Relaxed crystal structures

Ni2P2O7 (C2/m), relaxed in r2SCAN:
{"group": "C2/m", "cell": {"a": 6.421, "b": 8.233, "c": 4.462, "beta": 102.82}, "sites": [["Ni", "4g", 0, 0.3136, 0], ["P", "4i", 0.221, 0, 0.4078], ["O", "2c", 0, 0, 0.5], ["O", "4i", 0.38, 0, 0.7182], ["O", "8j", 0.2303, 0.1546, 0.2232]]}

VP2O7 (P21), relaxed in r2SCAN:
{"group": "P2_1", "cell": {"a": 4.802, "b": 7.908, "c": 6.887, "beta": 105.95}, "sites": [["V", "2a", 0.2123, 0.25, 0.2265], ["P", "2a", 0.766, 0.4813, 0.3979], ["P", "2a", 0.6075, 0.0679, 0.9908], ["O", "2a", 0.589, 0.6112, 0.231], ["O", "2a", 0.4123, 0.0782, 0.1323], ["O", "2a", 0.8449, 0.1986, 0.0367], ["O", "2a", 0.28, 0.3895, 0.0149], ["O", "2a", 0.5734, 0.3315, 0.4098], ["O", "2a", 0.0289, 0.4246, 0.3296], ["O", "2a", 0.8636, 0.5834, 0.5888]]}

MnP2O7 (P21), relaxed in r2SCAN:
{"group": "P2_1", "cell": {"a": 4.694, "b": 7.709, "c": 6.839, "beta": 106.09}, "sites": [["Mn", "2a", 0.2204, 0.25, 0.2292], ["P", "2a", 0.7738, 0.4848, 0.396], ["P", "2a", 0.6091, 0.0685, 0.9937], ["O", "2a", 0.5826, 0.6165, 0.231], ["O", "2a", 0.4085, 0.0662, 0.1348], ["O", "2a", 0.8498, 0.2041, 0.0435], ["O", "2a", 0.2799, 0.384, 0.0164], ["O", "2a", 0.5841, 0.3252, 0.4054], ["O", "2a", 0.0511, 0.4384, 0.3336], ["O", "2a", 0.8675, 0.5892, 0.59]]}

FeP2O7 (P21), relaxed in r2SCAN:
{"group": "P2_1", "cell": {"a": 4.714, "b": 7.823, "c": 6.924, "beta": 106.14}, "sites": [["Fe", "2a", 0.216, 0.25, 0.2283], ["P", "2a", 0.7799, 0.4827, 0.3924], ["P", "2a", 0.6046, 0.0688, 0.9972], ["O", "2a", 0.5946, 0.6107, 0.2245], ["O", "2a", 0.4013, 0.0703, 0.1378], ["O", "2a", 0.8365, 0.2073, 0.0435], ["O", "2a", 0.2815, 0.3889, 0.0039], ["O", "2a", 0.5941, 0.3255, 0.4003], ["O", "2a", 0.0625, 0.4361, 0.3337], ["O", "2a", 0.8718, 0.5875, 0.5812]]}

RuP2O7 (P21), relaxed in r2SCAN:
{"group": "P2_1", "cell": {"a": 4.828, "b": 7.887, "c": 7.013, "beta": 107.08}, "sites": [["Ru", "2a", 0.214, 0.25, 0.224], ["P", "2a", 0.7767, 0.478, 0.3995], ["P", "2a", 0.601, 0.0667, 0.9887], ["O", "2a", 0.5835, 0.6049, 0.2357], ["O", "2a", 0.395, 0.0657, 0.1178], ["O", "2a", 0.8234, 0.2072, 0.0379], ["O", "2a", 0.2686, 0.3903, 0.0051], ["O", "2a", 0.6013, 0.3181, 0.407], ["O", "2a", 0.0484, 0.4374, 0.3376], ["O", "2a", 0.8684, 0.5772, 0.5907]]}
